Relaxed point defects in CsMgVO4 (Pnma)

Each is one defect in a periodic cell, named by the atoms that it adds and removes. Nearby atoms may have rearranged, and its site needn't be the most stable one. Unless it was free, the lattice is the bulk crystal's, which may come from another functional.

F in place of one O atom (Cs8FMg8O31V8, charge +1), loosely relaxed in r2SCAN:
56
Lattice="-8.907 -5.8336 0 8.907 -5.8336 0 0 -5.8336 10.2568" pbc="T T T"
O 1.885 -2.805 0.057
O -7.029 -5.862 0.191
O 1.976 -5.906 0.185
O -1.962 -2.934 0.372
V -2.538 -10.183 0.7
Mg 2.727 -10.057 0.667
O 4.67 -4.334 0.672
V -2.601 -4.456 0.869
O -4.302 -4.364 0.876
Mg 2.757 -4.299 0.918
Cs -0.109 -7.271 1.913
Cs -0.063 -1.476 2.153
O -1.988 -10.252 2.329
O -2.044 -4.906 2.432
F 2.299 -9.729 2.58
O 2.533 -4.182 2.825
Cs 4.502 -7.019 2.938
Cs -4.426 -7.418 2.985
Mg -1.762 -10.181 4.227
V 1.847 -10.148 4.332
Mg -1.677 -4.51 4.295
O 0.191 -10.173 4.387
V 1.949 -4.368 4.427
O 0.252 -4.42 4.451
O 2.441 -11.653 4.791
O 6.468 -8.648 4.839
O -2.58 -8.63 5.006
O -2.498 -11.722 5.095
O 2.588 -5.83 5.095
O 2.463 -8.948 5.337
O -6.392 -8.879 5.38
O -2.474 -5.859 5.463
O -0.187 -7.418 5.748
V -1.908 -13.173 5.822
O -0.204 -13.133 5.897
Mg 1.716 -13.077 6.007
V -1.87 -7.389 5.975
Mg 1.701 -7.255 6.038
Cs -4.313 -10.301 7.168
Cs 4.549 -10.22 7.309
O -2.578 -13.335 7.394
O -2.251 -7.707 7.623
O 2.237 -12.578 7.792
O 1.921 -7.139 7.939
Cs -0.008 -16.074 8.103
Cs 0.058 -10.054 8.293
Mg -2.813 -13.119 9.293
V 2.607 -12.976 9.424
Mg -2.701 -7.381 9.473
O -4.724 -13.056 9.585
O 4.287 -13.088 9.635
V 2.487 -7.215 9.558
O 1.899 -14.474 9.926
O -2.061 -11.48 10.002
O 6.966 -11.551 10.101
O -1.937 -14.596 10.193

F in place of one O atom (Cs8FMg8O31V8, charge -1), loosely relaxed in r2SCAN:
56
Lattice="-8.907 -5.8336 0 8.907 -5.8336 0 0 -5.8336 10.2568" pbc="T T T"
O -7.059 -5.799 0.146
O 1.877 -2.767 0.143
O 1.963 -5.943 0.273
O 4.594 -4.284 0.336
O -2.03 -2.864 0.315
V -2.63 -10.156 0.576
V -2.672 -4.347 0.924
Mg 2.758 -4.305 0.937
Mg 2.584 -10.017 1.016
O -4.373 -4.267 0.971
Cs -0.204 -7.219 2.03
Cs -0.078 -1.449 2.149
O -2.305 -10.244 2.249
F 2.053 -8.902 2.489
O -2.077 -4.63 2.511
O 2.604 -4.204 2.866
Cs -4.452 -7.355 3.139
Cs 4.429 -7.27 3.059
O 0.283 -10.515 3.771
Mg -1.6 -10.311 4.047
V 1.949 -10.262 4.222
Mg -1.667 -4.506 4.382
O 0.269 -4.463 4.444
V 1.971 -4.389 4.461
O -2.391 -11.851 4.923
O 2.574 -11.718 4.949
O -2.381 -8.806 4.994
O 2.682 -8.912 5.116
O 6.408 -8.799 5.198
O 2.609 -5.815 5.18
O -2.405 -6.029 5.34
O -6.417 -8.903 5.439
O -0.074 -7.487 5.81
V -1.902 -13.179 5.903
V -1.761 -7.511 5.946
O -0.208 -13.259 5.981
Mg 1.709 -13.044 6.018
Mg 1.855 -7.42 5.996
Cs 4.396 -10.343 7.091
Cs -4.267 -10.313 7.164
O -2.577 -12.974 7.469
O -2.227 -7.775 7.586
O 2.046 -12.59 7.865
O 2.005 -7.227 7.939
Cs 0.125 -16.072 8.117
Cs 0.072 -10.088 8.38
Mg -2.836 -13.052 9.371
Mg -2.729 -7.33 9.4
V 2.564 -12.997 9.452
O 4.266 -13.034 9.477
V 2.488 -7.188 9.596
O -4.725 -12.984 9.698
O 1.954 -14.529 9.916
O 6.964 -11.505 10
O -1.926 -14.563 10.159
O -2.104 -11.448 10.153

F in place of one O atom (Cs8FMg8O31V8, atomic moments summing to 0.9 μB), loosely relaxed in r2SCAN:
56
Lattice="-8.907 -5.8336 0 8.907 -5.8336 0 0 -5.8336 10.2568" pbc="T T T"
O 1.873 -2.797 0.076
O -7.027 -5.842 0.201
O 1.976 -5.951 0.291
O -1.991 -2.944 0.386
O 4.614 -4.339 0.515
V -2.603 -10.204 0.664
Mg 2.683 -10.005 0.723
V -2.627 -4.474 0.863
O -4.327 -4.38 0.866
Mg 2.737 -4.296 0.951
Cs -0.12 -7.389 2.005
Cs -0.094 -1.384 2.172
O -2.178 -10.298 2.32
O -2.08 -4.943 2.427
F 2.241 -9.349 2.477
O 2.591 -4.119 2.868
Cs 4.417 -7.114 3.036
Cs -4.435 -7.361 3.099
O 0.22 -10.347 4.063
Mg -1.691 -10.233 4.186
V 1.916 -10.163 4.28
Mg -1.664 -4.524 4.274
O 0.26 -4.411 4.42
V 1.957 -4.325 4.456
O 6.506 -8.66 4.838
O 2.572 -11.643 4.921
O -2.486 -8.667 4.999
O -2.479 -11.73 5.125
O 2.615 -8.835 5.184
O 2.591 -5.768 5.151
O -6.43 -8.85 5.45
O -2.404 -5.898 5.453
V -1.902 -13.187 5.845
O -0.126 -7.455 5.821
O -0.204 -13.141 5.963
Mg 1.725 -12.991 6.029
V -1.812 -7.427 5.989
Mg 1.791 -7.307 6.02
Cs -4.309 -10.302 7.188
Cs 4.46 -10.233 7.155
O -2.603 -13.368 7.403
O -2.244 -7.749 7.628
O 2.168 -12.493 7.849
O 1.957 -7.137 7.948
Cs -0.007 -16.097 8.068
Cs 0.075 -10.055 8.301
Mg -2.823 -13.146 9.306
V 2.581 -12.969 9.446
Mg -2.719 -7.393 9.471
O 4.268 -13.119 9.596
O -4.724 -13.048 9.626
V 2.49 -7.206 9.58
O 1.876 -14.493 9.847
O -2.092 -11.476 9.969
O 6.957 -11.564 10.083
O -1.94 -14.608 10.217
